Relaxed structures from a DFT study of these cases:
- the reaction Zr* + F* + Htfac(g) → Zr(tfac)* + HF(g) (tfac = trifluoroacetylacetonate) at a top Zr atom (originally bonded to 6 F) on β-ZrF4(100)
- the reaction Zr(tfac)* + 3 F* → Zr vacancy + ZrF3(tfac)(g) (tfac = trifluoroacetylacetonate) at a top Zr atom (originally bonded to 6 F) on β-ZrF4(100)
- the reaction Zr* + 4 F* → Zr vacancy + ZrF4(g) at a top Zr atom (originally bonded to 6 F) on β-ZrF4(100)
- the reaction Zr* + 4 F* + Htfac(g) → Zr vacancy + ZrF3(tfac)(g) + HF(g) (tfac = trifluoroacetylacetonate) at a top Zr atom (originally bonded to 6 F) on β-ZrF4(100)
- the etch reaction ZrF4(s) + Htfac(g) → ZrF3(tfac)(g) + HF(g) (tfac = trifluoroacetylacetonate) of bulk ZrF4 (C2/c)
- a top Zr atom (originally bonded to 6 F) carrying 1 tfac (the surface has 1 F fewer; tfac = trifluoroacetylacetonate) on β-ZrF4(100)

They can include metastable forms and reference structures, such as a clean host or a free molecule. Learned potentials proposed many of the starting structures, and made any amorphous part.

A slab (C5F130H4O2Zr32), relaxed in r2SCAN+rVV10 with the first 54 atoms held:
173
Lattice="12.5928 0 0 3.1541 12.1914 0 0 0 32.5" pbc="T T F"
F 8.293 0.229 6.013
F 3.203 1.425 6
F 3.574 6.325 6.014
F 11.076 7.521 6
F 10.513 4.226 6.604
F 6.764 6.041 6.618
F 5.794 10.322 6.604
F 14.638 12.137 6.618
F 1.495 4.386 6.896
F 9.369 10.482 6.896
F 5.878 0.895 7.079
F 13.751 6.991 7.079
F 4.005 3.724 7.285
F 11.879 9.819 7.285
Zr 4.113 1.719 7.613
Zr 2.83 5.574 7.57
Zr 11.987 7.815 7.613
Zr 10.704 11.67 7.57
F 10.845 2.102 8.087
F 6.126 8.197 8.088
F 8.74 5.354 8.188
F 4.021 11.45 8.188
F 11.486 5.972 8.32
F 6.767 12.068 8.32
F 4.787 5.819 8.4
F 12.66 11.915 8.4
Zr 11.532 0.152 8.48
Zr 10.416 4.125 8.471
Zr 6.812 6.248 8.48
Zr 5.697 10.221 8.471
F 7.436 0.999 9.049
F 2.662 2.151 9
F 2.717 7.094 9.049
F 10.536 8.247 9.001
F 0.376 1.393 9.327
F 5.309 2.244 9.284
F 8.855 3.015 9.265
F 12.305 3.808 9.312
F 6.688 4.335 9.289
F 8.249 7.488 9.327
F 13.182 8.34 9.285
F 4.135 9.111 9.265
F 7.586 9.904 9.312
F 14.561 10.431 9.289
F 2.225 4.56 9.396
F 10.1 10.656 9.396
F 10.72 0.757 10.428
Zr 7.088 2.545 10.386
Zr 1.327 2.974 10.4
F 10.132 5.055 10.414
F 6.001 6.853 10.428
Zr 2.369 8.641 10.386
Zr 9.201 9.069 10.4
F 5.413 11.15 10.414
F 6.211 0.957 11.449
F 14.083 7.046 11.438
F 9.708 7.286 11.447
F 1.831 1.194 11.454
F 8.642 1.646 11.49
F 3.091 3.341 11.5
F 8.029 4.055 11.458
F 13.393 4.642 11.54
F 3.918 7.737 11.485
F 10.96 9.438 11.497
F 13.492 9.572 11.548
F 3.308 10.153 11.459
F 8.667 10.744 11.537
F 12.282 2.46 11.569
F 5.624 3.473 11.561
F 7.567 8.554 11.565
Zr 9.38 5.388 12.341
Zr 4.662 11.487 12.346
F 12.211 0.098 12.37
Zr 10.61 1.463 12.37
F 10.29 3.484 12.393
F 7.493 6.193 12.364
Zr 5.884 7.561 12.365
F 5.575 9.583 12.371
F 12.959 11.781 12.743
F 5.093 5.682 12.751
F 11.388 5.677 12.776
F 6.663 11.781 12.787
F 2.693 5.18 13.135
F 12.473 7.881 13.14
F 10.559 11.266 13.133
F 4.608 1.787 13.168
Zr 4.301 3.817 13.179
Zr 13.403 5.99 13.152
Zr 12.175 9.912 13.172
Zr 8.68 12.08 13.16
F 1.493 0.658 13.985
F 6.912 1.247 13.979
F 9.298 1.778 13.979
F 13.086 4.051 14.042
F 8.609 4.329 14.019
F 9.381 6.749 13.958
F 2.175 7.36 13.971
F 4.572 7.887 13.966
F 14.091 9.748 14.049
F 8.363 10.133 14.024
F 3.915 10.426 14.008
F 11.807 1.852 14.102
F 2.664 2.849 14.058
F 6.223 3.644 14.08
F 7.08 7.962 14.072
F 10.546 8.931 14.058
F 4.876 0.175 15.105
Zr 7.822 2.712 15.123
F 4.177 4.625 15.112
F 12.735 6.299 15.094
Zr 8.845 8.401 15.122
Zr 3.095 8.834 15.124
F 12.035 10.709 15.111
Zr 0.973 2.321 15.154
F 9.605 3.186 16.084
F 4.874 9.231 16.121
F 8.254 0.945 16.237
F 2.64 1.49 16.229
F 6.06 2.204 16.209
F 8.062 6.762 16.193
F 3.495 7.039 16.196
F 10.459 7.546 16.229
F 13.927 8.324 16.221
F 9.738 9.996 16.244
F 0.288 0.691 16.34
F 1.895 3.919 16.257
F 15.264 10.396 16.4
F 12.186 3.071 16.472
F 7.397 4.214 16.537
F 7.444 9.143 16.459
Zr 3.352 5.148 17.049
Zr 12.361 7.216 17.025
Zr 4.502 1.124 17.057
F 11.468 5.354 17.108
Zr 11.204 11.212 17.055
F 5.408 5.721 17.201
F 6.766 11.455 17.177
F 11.929 9.262 17.344
F 13.24 11.651 17.269
F 4.119 3.23 17.368
F 14.085 6.078 17.438
F 9.371 12.161 17.434
Zr 10.648 3.571 17.921
Zr 7.325 5.745 17.905
Zr 6.001 9.589 17.931
Zr 15.172 11.845 17.94
F 4.492 11.068 18.101
F 11.199 1.536 18.164
F 9.275 5.317 18.211
F 7.029 7.665 18.448
F 9.021 2.848 18.643
F 4.571 8.496 18.625
F 4.324 1.149 18.925
F 3.466 5.293 18.925
F 12.142 7.188 18.902
F 11.273 11.24 18.938
O 14.625 10.198 19.105
F 11.677 3.932 19.464
F 6.822 4.981 19.545
F 6.774 10.144 19.565
O 12.642 0.28 19.814
H 2.519 7.644 19.832
C 15.084 9.711 20.198
H 13.582 8.244 20.448
C 14.664 8.337 20.552
C 3.615 11.779 20.811
C 3.339 10.453 21.046
F 2.406 0.84 21.166
H 2.387 8.054 21.552
C 1.31 0.401 21.789
H 3.72 9.991 21.942
F 0.618 1.458 22.226
F 4.84 11.869 22.849

A slab (C5F130H4O2Zr32), relaxed in r2SCAN+rVV10 with the first 54 atoms held:
173
Lattice="12.5928 0 0 3.1541 12.1914 0 0 0 32.5" pbc="T T F"
F 8.293 0.229 6.013
F 3.203 1.425 6
F 3.574 6.325 6.014
F 11.076 7.521 6
F 10.513 4.226 6.604
F 6.764 6.041 6.618
F 5.794 10.322 6.604
F 14.638 12.137 6.618
F 1.495 4.386 6.896
F 9.369 10.482 6.896
F 5.878 0.895 7.079
F 13.751 6.991 7.079
F 4.005 3.724 7.285
F 11.879 9.819 7.285
Zr 4.113 1.719 7.613
Zr 2.83 5.574 7.57
Zr 11.987 7.815 7.613
Zr 10.704 11.67 7.57
F 10.845 2.102 8.087
F 6.126 8.197 8.088
F 8.74 5.354 8.188
F 4.021 11.45 8.188
F 11.486 5.972 8.32
F 6.767 12.068 8.32
F 4.787 5.819 8.4
F 12.66 11.915 8.4
Zr 11.532 0.152 8.48
Zr 10.416 4.125 8.471
Zr 6.812 6.248 8.48
Zr 5.697 10.221 8.471
F 7.436 0.999 9.049
F 2.662 2.151 9
F 2.717 7.094 9.049
F 10.536 8.247 9.001
F 0.376 1.393 9.327
F 5.309 2.244 9.284
F 8.855 3.015 9.265
F 12.305 3.808 9.312
F 6.688 4.335 9.289
F 8.249 7.488 9.327
F 13.182 8.34 9.285
F 4.135 9.111 9.265
F 7.586 9.904 9.312
F 14.561 10.431 9.289
F 2.225 4.56 9.396
F 10.1 10.656 9.396
F 10.72 0.757 10.428
Zr 7.088 2.545 10.386
Zr 1.327 2.974 10.4
F 10.132 5.055 10.414
F 6.001 6.853 10.428
Zr 2.369 8.641 10.386
Zr 9.201 9.069 10.4
F 5.413 11.15 10.414
F 1.832 1.195 11.441
F 14.082 7.046 11.434
F 6.222 0.96 11.464
F 8.644 1.647 11.489
F 3.092 3.345 11.503
F 8.027 4.055 11.458
F 13.399 4.645 11.54
F 9.7 7.284 11.45
F 3.919 7.737 11.485
F 10.962 9.427 11.497
F 3.308 10.153 11.459
F 8.665 10.744 11.537
F 12.279 2.464 11.564
F 5.622 3.479 11.555
F 7.561 8.558 11.56
F 13.496 9.569 11.558
Zr 9.379 5.385 12.348
Zr 4.66 11.491 12.342
F 12.208 0.101 12.366
Zr 10.606 1.463 12.367
F 10.286 3.484 12.398
F 7.493 6.195 12.367
Zr 5.886 7.564 12.365
F 5.57 9.587 12.38
F 12.96 11.78 12.748
F 5.101 5.683 12.758
F 11.39 5.681 12.773
F 6.665 11.781 12.771
F 2.697 5.184 13.149
Zr 13.407 5.997 13.149
F 12.474 7.883 13.145
F 10.559 11.258 13.113
F 4.619 1.785 13.163
Zr 4.31 3.817 13.176
Zr 12.171 9.913 13.179
Zr 8.674 12.071 13.165
F 1.502 0.681 13.949
F 6.902 1.19 14.045
F 9.279 1.767 13.981
F 13.081 4.053 14.022
F 8.602 4.317 14.024
F 9.38 6.74 13.965
F 2.18 7.376 13.957
F 4.576 7.894 13.967
F 8.376 10.139 14.041
F 3.901 10.441 14.016
F 11.794 1.875 14.084
F 2.68 2.854 14.054
F 6.236 3.607 14.073
F 7.087 7.973 14.068
F 10.545 8.924 14.067
F 14.084 9.759 14.073
F 4.798 0.171 15.099
Zr 0.975 2.342 15.13
Zr 7.818 2.693 15.139
F 4.212 4.62 15.112
F 12.75 6.291 15.094
Zr 8.846 8.39 15.139
Zr 3.099 8.835 15.126
F 12.02 10.717 15.117
F 9.618 3.189 16.069
F 4.877 9.26 16.108
F 0.234 0.654 16.188
F 2.591 1.489 16.226
F 6.057 2.177 16.222
F 1.905 3.949 16.216
F 8.036 6.755 16.185
F 3.514 7.035 16.177
F 10.462 7.507 16.234
F 13.929 8.318 16.222
F 8.292 0.941 16.298
F 9.751 9.959 16.263
F 12.218 3.045 16.491
F 7.439 9.152 16.469
F 15.265 10.358 16.469
F 7.405 4.198 16.55
Zr 4.465 1.096 17.04
Zr 3.365 5.145 17.041
Zr 12.374 7.204 17.037
F 11.515 5.321 17.121
Zr 11.203 11.195 17.079
F 5.416 5.702 17.246
F 6.646 11.462 17.207
F 4.1 3.191 17.331
F 14.115 6.081 17.433
F 11.914 9.232 17.37
F 13.256 11.485 17.36
F 9.332 12.125 17.382
Zr 10.626 3.578 17.899
Zr 7.348 5.734 17.924
Zr 15.219 11.938 17.863
F 10.968 1.505 17.992
Zr 5.979 9.53 17.952
F 9.319 5.374 18.184
F 4.37 10.883 18.255
F 7.113 7.655 18.466
F 4.628 8.305 18.544
F 8.97 2.964 18.664
O 0.738 1.148 18.883
F 4.336 1.128 18.923
F 3.432 5.144 18.924
F 12.178 7.142 18.909
F 11.193 11.237 18.958
F 11.725 3.737 19.444
H 1.87 3.271 19.641
F 6.87 4.99 19.579
F 6.759 10.113 19.573
O 14.719 11.486 19.775
C 0.902 1.441 20.105
C 1.857 2.527 20.433
H 2.861 2.093 20.494
C 15.09 11.932 20.93
C 0.236 0.748 21.155
H 1.622 2.997 21.385
F 14.597 9.905 22.009
F 13.071 11.443 22.018
C 14.387 11.223 22.086
H 0.444 1.036 22.173
F 14.824 11.649 23.276

A slab (C5F130H4O2Zr32), relaxed in r2SCAN+rVV10 with the first 54 atoms held:
173
Lattice="12.5928 0 0 3.1541 12.1914 0 0 0 32.5" pbc="T T F"
F 8.293 0.229 6.013
F 3.203 1.425 6
F 3.574 6.325 6.014
F 11.076 7.521 6
F 10.513 4.226 6.604
F 6.764 6.041 6.618
F 5.794 10.322 6.604
F 14.638 12.137 6.618
F 1.495 4.386 6.896
F 9.369 10.482 6.896
F 5.878 0.895 7.079
F 13.751 6.991 7.079
F 4.005 3.724 7.285
F 11.879 9.819 7.285
Zr 4.113 1.719 7.613
Zr 2.83 5.574 7.57
Zr 11.987 7.815 7.613
Zr 10.704 11.67 7.57
F 10.845 2.102 8.087
F 6.126 8.197 8.088
F 8.74 5.354 8.188
F 4.021 11.45 8.188
F 11.486 5.972 8.32
F 6.767 12.068 8.32
F 4.787 5.819 8.4
F 12.66 11.915 8.4
Zr 11.532 0.152 8.48
Zr 10.416 4.125 8.471
Zr 6.812 6.248 8.48
Zr 5.697 10.221 8.471
F 7.436 0.999 9.049
F 2.662 2.151 9
F 2.717 7.094 9.049
F 10.536 8.247 9.001
F 0.376 1.393 9.327
F 5.309 2.244 9.284
F 8.855 3.015 9.265
F 12.305 3.808 9.312
F 6.688 4.335 9.289
F 8.249 7.488 9.327
F 13.182 8.34 9.285
F 4.135 9.111 9.265
F 7.586 9.904 9.312
F 14.561 10.431 9.289
F 2.225 4.56 9.396
F 10.1 10.656 9.396
F 10.72 0.757 10.428
Zr 7.088 2.545 10.386
Zr 1.327 2.974 10.4
F 10.132 5.055 10.414
F 6.001 6.853 10.428
Zr 2.369 8.641 10.386
Zr 9.201 9.069 10.4
F 5.413 11.15 10.414
F 6.211 0.957 11.449
F 14.083 7.047 11.438
F 9.708 7.286 11.447
F 1.831 1.194 11.453
F 8.643 1.646 11.49
F 3.091 3.341 11.5
F 8.029 4.055 11.458
F 13.393 4.642 11.54
F 3.918 7.737 11.485
F 10.961 9.438 11.497
F 13.492 9.572 11.547
F 3.308 10.153 11.459
F 8.667 10.744 11.537
F 12.282 2.461 11.569
F 5.624 3.473 11.561
F 7.566 8.554 11.564
Zr 9.381 5.388 12.342
Zr 4.662 11.488 12.346
F 12.211 0.098 12.37
Zr 10.61 1.463 12.37
F 10.29 3.484 12.394
F 7.493 6.193 12.363
Zr 5.884 7.561 12.364
F 5.575 9.583 12.372
F 12.959 11.781 12.743
F 5.094 5.682 12.751
F 11.388 5.678 12.775
F 6.664 11.782 12.785
F 2.693 5.18 13.134
F 12.474 7.881 13.14
F 10.559 11.266 13.133
F 4.608 1.787 13.167
Zr 4.302 3.817 13.179
Zr 13.403 5.99 13.152
Zr 12.175 9.912 13.172
Zr 8.68 12.081 13.16
F 1.494 0.658 13.984
F 6.912 1.247 13.98
F 9.298 1.778 13.98
F 13.086 4.051 14.041
F 8.609 4.328 14.019
F 9.38 6.748 13.958
F 2.176 7.359 13.972
F 4.571 7.887 13.966
F 14.091 9.748 14.048
F 8.363 10.133 14.023
F 3.914 10.426 14.008
F 11.807 1.852 14.102
F 2.664 2.849 14.058
F 6.223 3.643 14.081
F 7.08 7.962 14.072
F 10.544 8.93 14.056
F 4.875 0.175 15.104
Zr 7.822 2.712 15.123
F 4.177 4.626 15.112
F 12.734 6.298 15.094
Zr 8.845 8.401 15.121
Zr 3.095 8.834 15.123
F 12.035 10.707 15.111
Zr 0.973 2.321 15.154
F 9.605 3.186 16.084
F 4.875 9.232 16.119
F 8.256 0.944 16.237
F 2.639 1.489 16.229
F 6.061 2.203 16.209
F 8.061 6.763 16.193
F 3.496 7.04 16.197
F 10.459 7.546 16.228
F 13.926 8.324 16.219
F 9.739 9.995 16.243
F 0.287 0.69 16.338
F 1.896 3.919 16.256
F 15.263 10.395 16.401
F 12.186 3.071 16.472
F 7.398 4.213 16.538
F 7.444 9.144 16.457
Zr 3.352 5.149 17.049
Zr 12.362 7.216 17.025
Zr 4.502 1.124 17.057
F 11.468 5.354 17.109
Zr 11.203 11.212 17.056
F 5.408 5.72 17.202
F 6.766 11.455 17.177
F 11.928 9.261 17.346
F 13.24 11.646 17.271
F 4.119 3.229 17.366
F 14.085 6.078 17.437
F 9.371 12.16 17.432
Zr 10.648 3.572 17.921
Zr 7.326 5.746 17.905
Zr 6 9.588 17.93
Zr 15.172 11.846 17.939
F 4.492 11.067 18.099
F 11.193 1.535 18.159
F 9.275 5.319 18.211
F 7.03 7.667 18.447
F 9.019 2.852 18.644
F 4.569 8.494 18.621
F 4.328 1.15 18.925
F 3.465 5.288 18.925
F 12.146 7.188 18.902
F 11.271 11.24 18.938
O 14.629 10.204 19.114
F 11.68 3.928 19.463
F 6.821 4.991 19.549
F 6.77 10.143 19.566
O 12.65 0.29 19.808
H 2.582 7.65 19.89
C 15.096 9.722 20.205
H 13.604 8.235 20.416
C 14.678 8.35 20.57
C 3.635 11.791 20.801
C 3.363 10.466 21.041
F 2.375 0.94 21.129
H 2.357 8.094 21.59
C 1.33 0.419 21.774
H 3.753 10.005 21.934
F 0.601 1.421 22.279
F 4.938 11.868 22.789

A slab (C5F130H4O2Zr32), relaxed in r2SCAN+rVV10 with the first 54 atoms held:
173
Lattice="12.5928 0 0 3.1541 12.1914 0 0 0 32.5" pbc="T T F"
F 8.293 0.229 6.013
F 3.203 1.425 6
F 3.574 6.325 6.014
F 11.076 7.521 6
F 10.513 4.226 6.604
F 6.764 6.041 6.618
F 5.794 10.322 6.604
F 14.638 12.137 6.618
F 1.495 4.386 6.896
F 9.369 10.482 6.896
F 5.878 0.895 7.079
F 13.751 6.991 7.079
F 4.005 3.724 7.285
F 11.879 9.819 7.285
Zr 4.113 1.719 7.613
Zr 2.83 5.574 7.57
Zr 11.987 7.815 7.613
Zr 10.704 11.67 7.57
F 10.845 2.102 8.087
F 6.126 8.197 8.088
F 8.74 5.354 8.188
F 4.021 11.45 8.188
F 11.486 5.972 8.32
F 6.767 12.068 8.32
F 4.787 5.819 8.4
F 12.66 11.915 8.4
Zr 11.532 0.152 8.48
Zr 10.416 4.125 8.471
Zr 6.812 6.248 8.48
Zr 5.697 10.221 8.471
F 7.436 0.999 9.049
F 2.662 2.151 9
F 2.717 7.094 9.049
F 10.536 8.247 9.001
F 0.376 1.393 9.327
F 5.309 2.244 9.284
F 8.855 3.015 9.265
F 12.305 3.808 9.312
F 6.688 4.335 9.289
F 8.249 7.488 9.327
F 13.182 8.34 9.285
F 4.135 9.111 9.265
F 7.586 9.904 9.312
F 14.561 10.431 9.289
F 2.225 4.56 9.396
F 10.1 10.656 9.396
F 10.72 0.757 10.428
Zr 7.088 2.545 10.386
Zr 1.327 2.974 10.4
F 10.132 5.055 10.414
F 6.001 6.853 10.428
Zr 2.369 8.641 10.386
Zr 9.201 9.069 10.4
F 5.413 11.15 10.414
F 6.213 0.955 11.443
F 1.832 1.196 11.439
F 14.074 7.054 11.439
F 9.704 7.282 11.449
F 8.64 1.647 11.509
F 3.09 3.344 11.507
F 8.028 4.05 11.474
F 13.397 4.648 11.536
F 3.918 7.732 11.481
F 10.969 9.432 11.482
F 3.31 10.145 11.463
F 8.668 10.739 11.536
F 12.277 2.463 11.559
F 5.623 3.477 11.553
F 7.565 8.551 11.564
F 13.495 9.578 11.553
Zr 9.382 5.387 12.349
Zr 4.663 11.488 12.341
F 12.211 0.095 12.354
Zr 10.61 1.464 12.37
F 10.288 3.486 12.393
F 7.493 6.187 12.374
Zr 5.883 7.563 12.364
F 5.574 9.585 12.377
F 5.099 5.683 12.751
F 11.39 5.682 12.778
F 6.671 11.786 12.76
F 12.959 11.794 12.771
F 2.699 5.189 13.137
F 10.559 11.27 13.11
F 4.618 1.79 13.157
Zr 4.307 3.821 13.178
Zr 13.408 5.992 13.154
F 12.473 7.886 13.165
Zr 12.171 9.911 13.168
Zr 8.678 12.081 13.153
F 1.518 0.675 13.943
F 6.923 1.239 13.981
F 9.325 1.809 14.033
F 13.098 4.048 14.017
F 9.374 6.739 13.959
F 2.175 7.375 13.962
F 4.567 7.889 13.961
F 10.506 8.93 14.005
F 8.351 10.152 14.034
F 3.914 10.442 14.019
F 11.815 1.862 14.063
F 2.691 2.857 14.072
F 6.236 3.63 14.067
F 8.651 4.312 14.073
F 7.08 7.97 14.069
F 14.097 9.768 14.059
F 4.85 0.188 15.094
Zr 0.979 2.318 15.133
Zr 7.809 2.702 15.134
F 4.194 4.64 15.112
F 12.758 6.279 15.102
Zr 8.844 8.406 15.117
Zr 3.094 8.842 15.127
F 12.002 10.66 15.098
F 4.894 9.226 16.095
F 0.256 0.668 16.204
F 8.244 0.909 16.236
F 2.611 1.481 16.227
F 6.072 2.167 16.218
F 1.881 3.93 16.25
F 8.068 6.764 16.181
F 3.471 7.04 16.188
F 10.483 7.537 16.188
F 13.905 8.341 16.21
F 9.743 9.977 16.245
F 9.48 3.142 16.354
F 12.168 3.05 16.419
F 7.298 4.248 16.478
F 7.444 9.136 16.467
F 2.708 10.348 16.491
Zr 4.478 1.098 17.044
Zr 3.339 5.141 17.047
Zr 12.365 7.222 17.027
F 11.489 5.339 17.106
Zr 11.214 11.196 17.068
F 6.703 11.451 17.156
F 13.256 11.519 17.194
F 4.127 3.202 17.303
F 5.37 5.761 17.255
F 11.906 9.246 17.393
F 9.335 12.135 17.439
F 14.086 6.093 17.463
F 10.904 1.497 17.948
Zr 7.313 5.748 17.879
Zr 5.979 9.553 17.93
Zr 15.19 11.917 17.91
Zr 10.751 3.582 17.972
F 9.253 5.226 18.11
F 4.45 10.968 18.19
F 7.086 7.649 18.472
F 4.611 8.378 18.577
F 4.223 1.141 18.917
F 3.41 5.102 18.925
F 12.048 7.153 18.883
F 11.283 11.326 18.941
O 0.555 1.164 19.022
O 12.325 3.804 19.232
F 9.631 3.127 19.434
F 6.865 4.851 19.47
F 6.822 10.131 19.53
F 14.642 11.089 19.521
C 1.105 1.336 20.152
C 13.036 3.713 20.297
H 5.779 12.083 20.354
F 13.826 5.921 20.545
C 1.137 2.621 20.749
H 4.185 11.519 20.832
C 1.706 0.184 20.87
C 13.055 5.004 21.13
F 11.814 5.489 21.236
H 1.67 2.728 21.681
H 1.948 0.429 21.9
F 13.526 4.795 22.366

A molecule (C5F6H4O2Zr), relaxed in r2SCAN+rVV10:
18
C5F6H4O2Zr
Zr 0.741 -1.83 1.641
F 2.209 -2.775 0.886
F -0.37 -3.286 2.181
F 1.105 -1.024 3.326
O -0.917 -1.222 0.461
C -1.153 -0.256 -0.34
C -2.563 -0.312 -0.935
F -2.734 -1.456 -1.606
F -3.476 -0.262 0.043
F -2.803 0.703 -1.777
C -0.298 0.764 -0.69
C 1.007 0.836 -0.153
C 1.923 1.952 -0.527
O 1.446 -0.024 0.663
H -0.633 1.519 -1.383
H 2.875 1.535 -0.859
H 2.134 2.543 0.367
H 1.506 2.595 -1.297

A molecule (C5F6H4O2Zr), relaxed in r2SCAN+rVV10:
18
C5F6H4O2Zr
Zr -2.479 -0.155 0.652
F -3.359 -1.352 -0.534
F -3.685 1.328 0.6
F -2.597 -0.626 2.489
O -0.673 -1.361 0.483
C 0.518 -1.128 0.136
C 1.43 -2.36 0.198
F 1.461 -2.845 1.444
F 2.689 -2.083 -0.17
F 0.964 -3.317 -0.612
C 1.032 0.092 -0.276
C 0.221 1.23 -0.344
C 0.773 2.541 -0.789
O -1.021 1.222 -0.036
H 2.073 0.164 -0.548
H 0.214 2.883 -1.662
H 1.832 2.487 -1.027
H 0.607 3.281 -0.004
